Relaxed crystal structures

CaFe5As3 (P21/m), relaxed in r2SCAN:
{"group": "P2_1/m", "cell": {"a": 7.391, "b": 3.793, "c": 9.957, "beta": 101.28}, "sites": [["Ca", "2e", 0.1963, 0.25, 0.2825], ["Fe", "2e", 0.0831, 0.25, 0.5934], ["Fe", "2e", 0.3873, 0.25, 0.0077], ["Fe", "2e", 0.4658, 0.25, 0.5784], ["Fe", "2e", 0.7146, 0.25, 0.2209], ["Fe", "2e", 0.8482, 0.25, 0.9962], ["As", "2e", 0.081, 0.25, 0.8426], ["As", "2e", 0.559, 0.25, 0.8211], ["As", "2e", 0.7479, 0.25, 0.4811]]}

Fe3NiAs2 (Pm), relaxed in r2SCAN:
{"group": "Pm", "cell": {"a": 3.824, "b": 3.693, "c": 5.773, "beta": 90.55}, "sites": [["Fe", "1a", 0, 0, 0], ["Fe", "1a", 0.4526, 0, 0.6811], ["Fe", "1b", 0.0002, 0.5, 0.3016], ["Ni", "1b", 0.4887, 0.5, 0.9873], ["As", "1a", 0.5009, 0, 0.2601], ["As", "1b", 0.9699, 0.5, 0.7244]]}

Fe3NiAs2 (P4mm), relaxed in r2SCAN:
{"group": "P4mm", "cell": {"a": 3.592, "c": 6.164}, "sites": [["Fe", "2c", 0.5, 0, 0], ["Ni", "1a", 0, 0, 0.3297], ["As", "1a", 0, 0, 0.711], ["Fe", "1b", 0.5, 0.5, 0.6698], ["As", "1b", 0.5, 0.5, 0.2823]]}

Fe3CoAs2 (P4mm), relaxed in r2SCAN:
{"group": "P4mm", "cell": {"a": 3.733, "c": 5.933}, "sites": [["Fe", "2c", 0.5, 0, 0], ["Co", "1a", 0, 0, 0.2846], ["As", "1a", 0, 0, 0.704], ["Fe", "1b", 0.5, 0.5, 0.7116], ["As", "1b", 0.5, 0.5, 0.2888]]}

LiFe3As2 (P4mm), relaxed in r2SCAN:
{"group": "P4mm", "cell": {"a": 3.628, "c": 6.253}, "sites": [["Fe", "2c", 0.5, 0, 0], ["Li", "1a", 0, 0, 0.3378], ["As", "1a", 0, 0, 0.7299], ["Fe", "1b", 0.5, 0.5, 0.652], ["As", "1b", 0.5, 0.5, 0.262]]}

MgFe3As2 (P4mm), relaxed in r2SCAN:
{"group": "P4mm", "cell": {"a": 3.752, "c": 6.454}, "sites": [["Fe", "2c", 0.5, 0, 0], ["Mg", "1a", 0, 0, 0.342], ["As", "1a", 0, 0, 0.7368], ["Fe", "1b", 0.5, 0.5, 0.7058], ["As", "1b", 0.5, 0.5, 0.271]]}

LaFe5As3 (P21/m), relaxed in r2SCAN:
{"group": "P2_1/m", "cell": {"a": 7.223, "b": 4.021, "c": 10.152, "beta": 100.69}, "sites": [["La", "2e", 0.1851, 0.25, 0.2818], ["Fe", "2e", 0.1546, 0.25, 0.6368], ["Fe", "2e", 0.4046, 0.25, 0.021], ["Fe", "2e", 0.4575, 0.25, 0.565], ["Fe", "2e", 0.7041, 0.25, 0.2161], ["Fe", "2e", 0.8174, 0.25, 0.9969], ["As", "2e", 0.0894, 0.25, 0.8694], ["As", "2e", 0.5431, 0.25, 0.8127], ["As", "2e", 0.7672, 0.25, 0.4826]]}

AcFe5As3 (P21/m), relaxed in r2SCAN:
{"group": "P2_1/m", "cell": {"a": 7.493, "b": 4.008, "c": 10.403, "beta": 97.23}, "sites": [["Ac", "2e", 0.1317, 0.25, 0.3201], ["Fe", "2e", 0.2532, 0.25, 0.6921], ["Fe", "2e", 0.3973, 0.25, 0.0194], ["Fe", "2e", 0.504, 0.25, 0.5654], ["Fe", "2e", 0.6766, 0.25, 0.1768], ["Fe", "2e", 0.8194, 0.25, 0.9796], ["As", "2e", 0.1014, 0.25, 0.8772], ["As", "2e", 0.5633, 0.25, 0.8072], ["As", "2e", 0.748, 0.25, 0.44]]}
